Relaxed structures: CoAl on Cd2SeTe(110)

The contact is strained to fit the semiconductor's face, in one or more orientations, and the learned potential PET-MAD chose the terminations. DFT then relaxed each cell, with the semiconductor's middle held.

A periodic cell with two interfaces (Al50Cd34Co45Se20Te15), relaxed in r2SCAN:
164
Lattice="0 6.3242 0 -13.5023 0 0 6.2318 -2.2369 38.0596" pbc="T T T"
Te -11.252 1.581 0
Te -6.751 1.581 0
Te -2.25 1.581 0
Cd -9.002 6.213 0
Cd -4.501 6.213 0
Cd 0 6.213 0
Cd -11.252 3.273 2.25
Cd -6.751 3.273 2.25
Cd -2.25 3.273 2.25
Se -9.002 4.744 2.25
Se -4.501 4.744 2.25
Se 0 4.744 2.25
Cd -9.002 -0.111 4.5
Cd -4.501 -0.111 4.5
Cd 0 -0.111 4.5
Te -11.252 1.581 4.5
Te -6.751 1.581 4.5
Te -2.25 1.581 4.5
Se -4.503 4.631 6.636
Cd -11.281 3.323 6.743
Se -9.003 4.716 6.672
Cd -6.787 3.251 6.769
Cd -2.204 3.251 6.791
Se -0.015 4.799 6.792
Cd -4.546 -0.192 8.789
Cd -9.027 -0.18 8.921
Cd 0.058 0.064 9.028
Te -6.752 1.524 8.978
Te -2.358 1.543 9.042
Te -11.148 1.669 9.006
Se -8.66 4.547 11.01
Se -4.617 4.785 11.174
Se 0.728 4.97 11.196
Cd -3.488 2.15 11.633
Cd -10.417 2.452 11.627
Cd -6.625 2.332 11.669
Se -0.538 2.141 12.126
Al -8.793 -0.413 13.037
Al -6.064 -0.456 13.105
Al -3.422 -0.485 13.121
Al -0.637 -0.5 13.079
Al 2.001 -0.399 13.097
Co -2.023 1.325 13.766
Co -4.748 1.389 13.817
Co -10.154 1.349 13.874
Co -7.422 1.335 13.869
Co 0.643 1.369 13.91
Al -8.794 3.263 14.325
Al -6.102 3.285 14.392
Al -3.401 3.273 14.41
Al -0.678 3.318 14.383
Al 2.028 3.286 14.387
Co -10.133 5.175 15.012
Co -7.443 5.171 15.009
Co -2.042 5.167 14.991
Co -4.748 5.184 15.05
Co 0.674 5.189 15.055
Al -8.789 0.769 15.71
Al -6.088 0.776 15.712
Al -3.396 0.78 15.686
Al -0.694 0.771 15.719
Al 2.021 0.774 15.739
Co -2.036 2.692 16.335
Co -10.133 2.693 16.362
Co -7.445 2.692 16.355
Co -4.746 2.695 16.361
Co 0.664 2.701 16.368
Al -8.791 4.597 16.957
Al -6.101 4.598 16.967
Al -3.387 4.598 16.96
Al -0.685 4.598 16.965
Al 2.022 4.595 16.971
Co -7.444 0.174 17.639
Co -4.739 0.173 17.633
Co -2.041 0.173 17.624
Co -10.136 0.173 17.651
Co 0.664 0.171 17.651
Al -8.792 2.083 18.27
Al -6.096 2.082 18.262
Al -3.389 2.082 18.251
Al -0.683 2.082 18.259
Al 2.016 2.083 18.271
Co -10.137 3.987 18.916
Co -7.443 3.987 18.909
Co -4.743 3.984 18.902
Co -2.038 3.983 18.892
Co 0.666 3.986 18.915
Al -3.391 -0.439 19.543
Al -0.689 -0.439 19.548
Al -8.788 -0.433 19.558
Al -6.093 -0.435 19.551
Al 2.016 -0.436 19.562
Co -10.14 1.47 20.202
Co -7.441 1.471 20.188
Co -4.742 1.468 20.18
Co -2.038 1.468 20.169
Co 0.665 1.467 20.195
Al -6.093 3.373 20.837
Al -3.392 3.365 20.819
Al -0.683 3.368 20.835
Al -8.793 3.372 20.851
Al 2.017 3.369 20.855
Co -2.041 -1.062 21.437
Co -4.74 -1.05 21.46
Co -7.439 -1.041 21.461
Co 0.658 -1.045 21.465
Co 3.369 -1.042 21.467
Al -8.783 0.867 22.138
Al -6.089 0.869 22.126
Al -3.392 0.867 22.09
Al -0.693 0.857 22.11
Al 2.009 0.865 22.148
Co -2.037 2.778 22.744
Co -7.441 2.794 22.768
Co -4.747 2.796 22.78
Co 0.661 2.792 22.799
Co 3.368 2.784 22.818
Al -3.385 4.64 23.345
Al -8.783 4.689 23.431
Al -6.091 4.714 23.408
Al -0.694 4.701 23.417
Al 2.015 4.69 23.372
Co -7.412 0.267 24.022
Co -2.088 0.303 23.971
Co 0.612 0.27 24.043
Co 3.375 0.265 24.029
Co -4.684 0.366 24.045
Al -0.721 2.178 24.636
Al -8.768 2.135 24.721
Al 2.001 2.07 24.736
Al -6.103 2.176 24.673
Al -3.363 2.227 24.733
Se -3.371 -0.885 25.614
Cd 1.914 -0.866 26.024
Cd -8.788 -0.457 26.173
Cd -6.013 -0.253 26.264
Cd -0.774 -0.021 26.345
Se -7.351 3.092 26.634
Se -2.029 2.511 26.824
Se 2.233 2.971 26.944
Te -5.056 -0.695 28.946
Te 4.011 -0.545 28.992
Cd -2.742 3.975 29.017
Te -0.495 -0.647 29.078
Cd -7.326 3.998 29.293
Cd 1.773 4.056 29.347
Cd -4.986 0.958 31.244
Cd 4.005 1.038 31.311
Cd -0.592 1.068 31.312
Se -2.813 2.524 31.292
Se -7.236 2.431 31.389
Se 1.726 2.437 31.403
Te -5.02 -0.656 33.559
Te -0.519 -0.656 33.559
Te 3.981 -0.656 33.559
Cd -7.27 3.976 33.559
Cd -2.77 3.976 33.559
Cd 1.731 3.976 33.559
Cd -5.02 1.037 35.81
Cd -0.519 1.037 35.81
Cd 3.981 1.037 35.81
Se -7.27 2.507 35.81
Se -2.77 2.507 35.81
Se 1.731 2.507 35.81

A periodic cell with two interfaces (Al75Cd44Co60Se27Te24), relaxed in r2SCAN:
230
Lattice="0 6.3242 0 -18.003 0 0 -6.2808 -0.5672 41.1887" pbc="T T T"
Te -15.753 1.581 0
Te -11.252 1.581 0
Te -6.751 1.581 0
Te -2.25 1.581 0
Cd -13.502 6.213 0
Cd -9.002 6.213 0
Cd -4.501 6.213 0
Cd 0 6.213 0
Cd -15.753 3.273 2.25
Cd -11.252 3.273 2.25
Cd -6.751 3.273 2.25
Cd -2.25 3.273 2.25
Se -18.003 4.744 2.25
Se -13.502 4.744 2.25
Se -9.002 4.744 2.25
Se -4.501 4.744 2.25
Te -15.753 1.581 4.5
Te -11.252 1.581 4.5
Te -6.751 1.581 4.5
Te -2.25 1.581 4.5
Cd -18.003 6.213 4.5
Cd -13.502 6.213 4.5
Cd -9.002 6.213 4.5
Cd -4.501 6.213 4.5
Se -9.089 4.604 6.62
Cd -6.709 3.425 6.658
Se -13.428 4.647 6.675
Se -18.03 4.706 6.72
Se -4.426 4.779 6.741
Cd -2.245 3.18 6.838
Cd -15.738 3.28 6.794
Cd -11.322 3.039 6.898
Cd -9.125 0.03 8.534
Cd -18.105 0.179 8.689
Te -6.703 1.473 8.654
Cd -4.191 0.069 8.849
Te -15.561 1.323 8.774
Cd -13.214 6.114 8.87
Te -11.178 1.685 9.356
Te -2.209 1.925 9.36
Cd -7.98 2.514 10.839
Se -13.355 4.401 11.116
Se -8.991 5.061 11.139
Se -5.06 5.263 11.175
Se -18.301 5.415 11.274
Se -16.584 2.438 11.539
Al -17.32 0.45 13.17
Al -5.287 0.401 13.198
Al -12.556 3.102 13.166
Al -10.075 4.318 13.249
Al -4.131 4.262 13.213
Al -13.711 5.539 13.21
Al -11.258 0.5 13.336
Al -8.865 1.746 13.278
Al -2.852 1.726 13.321
Al -14.967 1.778 13.312
Al -18.45 3.016 13.297
Al -6.568 2.96 13.329
Al -16.117 4.249 13.325
Al -19.662 5.53 13.27
Al -7.725 5.506 13.258
Co -15.524 -0.157 14.625
Co -13.113 1.141 14.561
Co -4.705 2.336 14.593
Co -10.718 2.434 14.589
Co -2.296 3.644 14.625
Co -3.484 -0.18 14.663
Co -9.492 -0.141 14.746
Co -7.087 1.039 14.695
Co -19.065 1.099 14.69
Co -14.305 3.645 14.727
Co -11.892 4.929 14.68
Co -5.918 4.871 14.709
Co -16.712 2.36 14.807
Co -8.319 3.658 14.757
Co -17.898 4.886 14.773
Al -4.098 4.249 16.145
Al -13.704 5.555 16.149
Al -17.289 0.469 16.197
Al -11.32 0.507 16.161
Al -5.288 0.455 16.159
Al -14.89 1.738 16.184
Al -2.898 1.735 16.153
Al -8.912 1.751 16.167
Al -18.505 3.005 16.202
Al -12.496 3.01 16.156
Al -6.495 2.976 16.172
Al -16.096 4.268 16.21
Al -10.116 4.279 16.189
Al -19.699 5.531 16.182
Al -7.701 5.526 16.205
Co -15.488 -0.153 17.635
Co -3.496 -0.167 17.611
Co -9.511 -0.146 17.63
Co -19.102 1.107 17.63
Co -13.098 1.113 17.625
Co -7.099 1.101 17.623
Co -10.709 2.378 17.627
Co -4.696 2.357 17.608
Co -20.308 3.632 17.611
Co -14.289 3.643 17.637
Co -8.307 3.627 17.633
Co -11.907 4.913 17.619
Co -5.892 4.887 17.611
Co -16.696 2.37 17.67
Co -17.9 4.906 17.657
Al -17.296 0.483 19.086
Al -11.303 0.482 19.079
Al -5.301 0.467 19.059
Al -20.901 1.736 19.065
Al -14.894 1.744 19.087
Al -8.906 1.739 19.077
Al -18.499 3.005 19.08
Al -12.494 3.005 19.081
Al -6.5 2.995 19.066
Al -16.095 4.273 19.088
Al -10.105 4.27 19.077
Al -4.098 4.259 19.056
Al -19.701 5.532 19.076
Al -13.696 5.542 19.081
Al -7.705 5.527 19.065
Co -9.499 -0.162 20.528
Co -3.497 -0.161 20.507
Co -15.502 -0.149 20.542
Co -19.098 1.11 20.535
Co -13.094 1.108 20.531
Co -7.106 1.1 20.521
Co -10.694 2.373 20.549
Co -4.703 2.36 20.509
Co -20.3 3.633 20.495
Co -14.296 3.645 20.532
Co -8.306 3.628 20.525
Co -17.896 4.911 20.536
Co -11.892 4.9 20.53
Co -5.904 4.895 20.474
Co -16.701 2.382 20.551
Al -5.307 0.473 21.948
Al -4.108 4.261 21.924
Al -17.311 0.5 21.994
Al -11.282 0.468 21.978
Al -20.902 1.726 21.956
Al -14.905 1.75 21.969
Al -8.891 1.727 21.998
Al -18.502 3.017 21.978
Al -12.488 3.003 21.975
Al -6.503 2.998 21.966
Al -16.096 4.282 21.99
Al -10.097 4.269 22.002
Al -19.703 5.529 21.969
Al -13.697 5.536 21.97
Al -7.702 5.521 21.965
Co -5.893 4.912 23.341
Co -21.523 -0.181 23.437
Co -13.098 1.1 23.383
Co -4.685 2.367 23.437
Co -20.334 3.612 23.362
Co -14.29 3.632 23.444
Co -9.482 -0.168 23.494
Co -15.512 -0.122 23.47
Co -19.116 1.134 23.522
Co -7.087 1.075 23.51
Co -16.7 2.403 23.517
Co -10.691 2.364 23.495
Co -8.305 3.621 23.48
Co -17.88 4.938 23.465
Co -11.902 4.9 23.494
Al -6.479 2.993 24.814
Al -19.724 5.524 24.795
Al -13.728 5.538 24.841
Al -5.27 0.442 24.884
Al -17.313 0.53 24.944
Al -11.325 0.484 24.858
Al -20.939 1.731 24.915
Al -14.852 1.748 24.853
Al -12.493 2.985 24.876
Al -18.542 3.079 24.859
Al -16.066 4.293 24.936
Al -4.118 4.259 24.878
Al -7.643 5.474 24.925
Al -8.896 1.719 24.956
Al -10.097 4.27 24.969
Se -19.936 4.052 26.702
Se -5.986 4.435 26.685
Te -13.113 1.415 27.104
Te -21.983 1.149 27.419
Te -8.701 1.091 27.519
Cd -15.585 4.821 27.507
Cd -10.161 4.851 27.545
Te -17.333 0.919 27.698
Cd -19.764 -0.262 28.508
Cd -12.965 2.634 29.803
Cd -8.376 2.7 29.906
Cd -22.218 2.839 29.851
Cd -17.534 2.795 29.983
Se -15.214 4.109 30.01
Se -10.743 4.089 29.994
Se -6.333 4.328 29.996
Se -19.828 4.132 30.296
Te -22.071 1.027 32.09
Te -13.002 0.988 32.088
Te -17.541 0.989 32.158
Te -8.498 0.986 32.15
Cd -10.733 5.633 32.202
Cd -15.266 5.664 32.234
Cd -6.272 5.554 32.294
Cd -19.844 5.699 32.463
Cd -22.063 2.644 34.392
Cd -17.494 2.687 34.424
Cd -13.011 2.663 34.393
Cd -8.555 2.669 34.404
Se -15.256 4.16 34.436
Se -10.79 4.164 34.438
Se -19.784 4.095 34.54
Se -6.291 4.119 34.516
Te -22.033 1.013 36.689
Te -17.533 1.013 36.689
Te -13.032 1.013 36.689
Te -8.531 1.013 36.689
Cd -19.783 5.646 36.689
Cd -15.282 5.646 36.689
Cd -10.782 5.646 36.689
Cd -6.281 5.646 36.689
Cd -22.033 2.706 38.939
Cd -17.533 2.706 38.939
Cd -13.032 2.706 38.939
Cd -8.531 2.706 38.939
Se -19.783 4.176 38.939
Se -15.282 4.176 38.939
Se -10.782 4.176 38.939
Se -6.281 4.176 38.939

A periodic cell with two interfaces (Al56Cd38Co56Se18Te23), relaxed in r2SCAN:
191
Lattice="4.5008 6.3242 0 -9.0015 6.3242 0 2.179 1.1919 44.2961" pbc="T T T"
Te -2.25 1.58 0
Cd -4.501 6.213 0
Cd 0 6.213 0
Te -6.751 7.905 0
Te -2.25 7.905 0
Cd -4.501 12.537 0
Cd -2.25 3.273 2.25
Cd 2.25 3.273 2.25
Se -4.501 4.744 2.25
Se 0 4.744 2.25
Cd -2.25 9.598 2.25
Se -4.501 11.068 2.25
Cd -4.501 6.213 4.5
Cd 0 6.213 4.5
Cd 4.501 6.213 4.5
Te -6.751 7.905 4.5
Te -2.25 7.905 4.5
Te 2.25 7.905 4.5
Se -0.003 4.685 6.65
Se -4.485 4.759 6.734
Se -4.52 11.069 6.745
Cd -2.262 3.234 6.796
Cd 2.253 3.243 6.792
Cd -2.249 9.62 6.766
Cd 0.059 6.103 8.886
Cd -4.489 6.381 8.873
Cd 4.453 6.231 9.002
Te -2.139 7.919 8.997
Te -6.809 7.912 9.059
Te 2.209 7.932 9.087
Cd -2.259 3.64 11.027
Se 0.055 4.836 11.135
Cd -2.112 9.802 11.081
Se -4.548 10.88 11.099
Se -4.516 5.072 11.199
Cd 2.112 3.228 11.402
Cd -4.457 6.242 13.689
Cd -4.38 11.204 13.72
Te -7.139 7.702 13.762
Te -2.331 8.796 13.827
Te 1.975 6.302 13.89
Te -2.067 4.373 13.954
Al 1.028 4.495 15.939
Co -3.415 5.274 16.018
Co 3.28 5.342 16.005
Al -1.147 6.136 15.993
Co -5.728 6.919 15.977
Al 3.334 7.735 15.957
Al 1.041 9.212 15.96
Al -5.683 9.304 15.98
Co -3.402 10.036 15.954
Al -1.167 10.858 15.991
Co 1.097 2.139 16.07
Co -1.196 3.742 16.149
Co 1.08 6.879 16.129
Al -3.463 7.638 16.053
Co -1.21 8.496 16.073
Al -3.461 12.416 16.072
Al -4.573 6.094 18.01
Al 2.189 6.099 18.05
Al -6.813 7.684 18.036
Co -4.571 8.473 18.047
Al -2.322 9.262 18.031
Al -4.571 10.841 18.003
Al -0.057 2.936 18.058
Co 2.187 3.734 18.056
Al -2.323 4.517 18.06
Co -0.064 5.309 18.085
Co -2.322 6.883 18.069
Co 4.431 6.892 18.071
Al -0.068 7.682 18.055
Co 2.187 8.471 18.084
Co -0.07 10.049 18.063
Co -2.317 11.63 18.054
Co 1.059 2.148 20.084
Co -1.189 3.727 20.096
Al 1.061 4.519 20.068
Co -3.447 5.311 20.078
Co 3.313 5.308 20.076
Al -1.191 6.097 20.069
Co -5.692 6.888 20.066
Co 1.058 6.89 20.094
Al -3.445 7.681 20.057
Al 3.308 7.682 20.073
Co -1.194 8.47 20.08
Al -5.695 9.264 20.056
Al 1.06 9.261 20.068
Co -3.447 10.055 20.064
Al -1.192 10.841 20.059
Al -3.444 12.425 20.061
Al -0.066 2.938 22.103
Co 2.185 3.727 22.094
Al -2.317 4.519 22.096
Co -0.066 5.308 22.099
Al -4.569 6.1 22.09
Al 2.186 6.099 22.095
Co -2.319 6.89 22.087
Co 4.435 6.891 22.098
Al -6.819 7.681 22.091
Al -0.066 7.681 22.094
Co -4.571 8.472 22.084
Co 2.185 8.472 22.102
Al -2.32 9.264 22.082
Co -0.068 10.053 22.091
Al -4.569 10.844 22.09
Co -2.319 11.635 22.087
Co 1.06 2.146 24.126
Co -1.191 3.73 24.126
Al 1.06 4.517 24.116
Co -3.441 5.31 24.109
Co 3.307 5.312 24.118
Al -1.19 6.1 24.109
Co -5.697 6.892 24.111
Co 1.064 6.889 24.114
Al -3.446 7.68 24.1
Al 3.311 7.683 24.123
Co -1.195 8.473 24.096
Al -5.696 9.263 24.113
Al 1.059 9.265 24.115
Co -3.445 10.052 24.101
Al -1.192 10.846 24.111
Al -3.443 12.423 24.117
Co 2.176 3.73 26.129
Co -0.054 5.307 26.12
Al -4.569 6.095 26.145
Co -2.322 6.892 26.092
Co 4.435 6.89 26.132
Al -0.054 7.687 26.119
Co -4.574 8.463 26.104
Co 2.189 8.479 26.129
Al -2.322 9.266 26.128
Co -0.065 10.059 26.112
Al -4.574 10.846 26.144
Co -2.321 11.632 26.12
Al -0.065 2.943 26.178
Al -2.313 4.52 26.165
Al 2.189 6.1 26.179
Al -6.825 7.677 26.17
Al -1.184 6.12 28.069
Al 3.297 7.668 28.116
Co -1.146 8.472 28.065
Al -5.711 9.228 28.097
Co -3.474 10.081 28.112
Co 1.029 2.18 28.23
Co -1.145 3.74 28.248
Al 1.084 4.567 28.181
Co 3.356 5.291 28.237
Co -3.435 5.361 28.159
Co -5.653 6.874 28.16
Co 1.043 6.947 28.185
Al -3.395 7.733 28.166
Al 1.083 9.321 28.175
Al -1.229 10.787 28.188
Al -3.413 12.449 28.177
Te -4.7 5.804 30.327
Te -0.338 7.808 30.336
Te -4.563 10.368 30.378
Cd -1.855 5.28 30.525
Cd 2.314 6.363 30.464
Cd -6.54 8.041 30.545
Te -0.32 2.676 30.551
Cd 0.056 4.258 33.089
Se 2.134 5.898 33.105
Se -2.358 12.748 33.105
Se -2.252 5.647 33.246
Cd -0.267 11.134 33.201
Cd -4.438 11.152 33.2
Te -0.138 9.115 35.168
Te -4.479 9.171 35.21
Cd -2.308 7.347 35.295
Cd 2.114 7.43 35.303
Te -0.088 2.714 35.401
Cd -6.752 7.518 35.499
Se 2.17 5.936 37.541
Cd -0.062 10.718 37.495
Cd -4.562 10.783 37.524
Cd -0.098 4.504 37.568
Se -2.356 5.931 37.568
Se -2.284 12.23 37.599
Te -0.071 2.772 39.796
Cd -6.823 7.405 39.796
Cd -2.322 7.405 39.796
Cd 2.179 7.405 39.796
Te -4.572 9.097 39.796
Te -0.071 9.097 39.796
Cd -0.071 4.465 42.046
Cd 4.429 4.465 42.046
Se -2.322 5.935 42.046
Se 2.179 5.935 42.046
Cd -0.071 10.79 42.046
Se -2.322 12.26 42.046

A periodic cell with two interfaces (Al30Cd20Co26Se14Te10), relaxed in r2SCAN:
100
Lattice="0 6.3242 0 -9.0015 0 0 -4.4595 1.0335 36.1978" pbc="T T T"
Te -6.751 1.581 0
Te -2.25 1.581 0
Cd -4.501 6.213 0
Cd 0 6.213 0
Cd -6.751 3.273 2.25
Cd -2.25 3.273 2.25
Se -9.002 4.744 2.25
Se -4.501 4.744 2.25
Te -6.751 1.581 4.5
Te -2.25 1.581 4.5
Cd -9.002 6.213 4.5
Cd -4.501 6.213 4.5
Se -4.508 4.641 6.619
Cd -2.197 3.31 6.745
Cd -6.778 3.22 6.821
Se -8.978 4.767 6.765
Cd -4.536 6.142 8.778
Te -2.368 1.635 8.988
Cd -9.101 6.292 9.003
Te -6.738 1.519 9.05
Se -4.881 4.718 11.019
Se -9.94 5.01 11.268
Cd -5.473 2.142 11.645
Cd -2.467 2.398 11.72
Se -8.46 2.053 12.109
Al -8.512 5.899 13.113
Al -5.349 5.886 13.089
Al -2.387 5.947 13.127
Co -6.953 1.366 13.804
Co -3.894 1.43 13.771
Co -9.897 1.463 13.885
Al -5.408 3.312 14.388
Al -2.442 3.348 14.416
Al -8.417 3.36 14.371
Co -6.926 5.215 14.931
Co -9.936 5.243 15.036
Co -3.905 5.24 14.985
Al -5.409 0.811 15.61
Al -2.44 0.829 15.645
Al -8.421 0.805 15.672
Co -9.926 2.737 16.28
Co -6.924 2.722 16.253
Co -3.93 2.729 16.271
Al -5.43 4.63 16.849
Al -8.414 4.622 16.865
Al -2.434 4.63 16.878
Co -9.93 6.525 17.521
Co -6.92 6.52 17.499
Co -3.93 6.527 17.504
Al -8.432 2.102 18.115
Al -5.427 2.099 18.106
Al -2.424 2.101 18.118
Co -9.931 3.994 18.726
Co -6.925 3.997 18.73
Co -3.929 3.999 18.73
Al -8.433 5.892 19.353
Al -5.422 5.893 19.355
Al -2.428 5.895 19.364
Co -9.935 1.472 19.99
Co -6.936 1.478 19.952
Co -3.916 1.477 19.962
Al -11.419 3.373 20.609
Al -8.454 3.373 20.595
Al -5.416 3.37 20.589
Co -9.932 5.263 21.214
Co -6.94 5.257 21.197
Co -3.907 5.266 21.215
Al -8.44 0.829 21.81
Al -5.429 0.876 21.772
Al -11.415 0.849 21.857
Co -6.97 2.772 22.438
Co -3.888 2.779 22.487
Co -9.932 2.81 22.556
Al -5.419 4.639 23.015
Al -11.432 4.686 23.098
Al -8.423 4.683 23.084
Co -6.772 6.604 23.663
Co -4.125 6.696 23.701
Al -8.44 1.961 24.188
Al -11.403 2.017 24.315
Al -5.503 2.213 24.259
Se -11.449 5.931 25.212
Se -5.4 5.627 25.307
Se -8.445 6 25.253
Te -6.709 2.732 26.976
Te -11.242 2.611 27.11
Cd -4.514 0.944 27.429
Cd -8.918 1.09 27.595
Cd -6.687 4.233 29.381
Cd -11.229 4.292 29.401
Se -8.946 5.681 29.548
Se -4.474 5.709 29.542
Cd -8.96 0.922 31.698
Cd -4.459 0.922 31.698
Te -11.211 2.614 31.698
Te -6.71 2.614 31.698
Cd -11.211 4.307 33.948
Cd -6.71 4.307 33.948
Se -8.96 5.777 33.948
Se -4.459 5.777 33.948
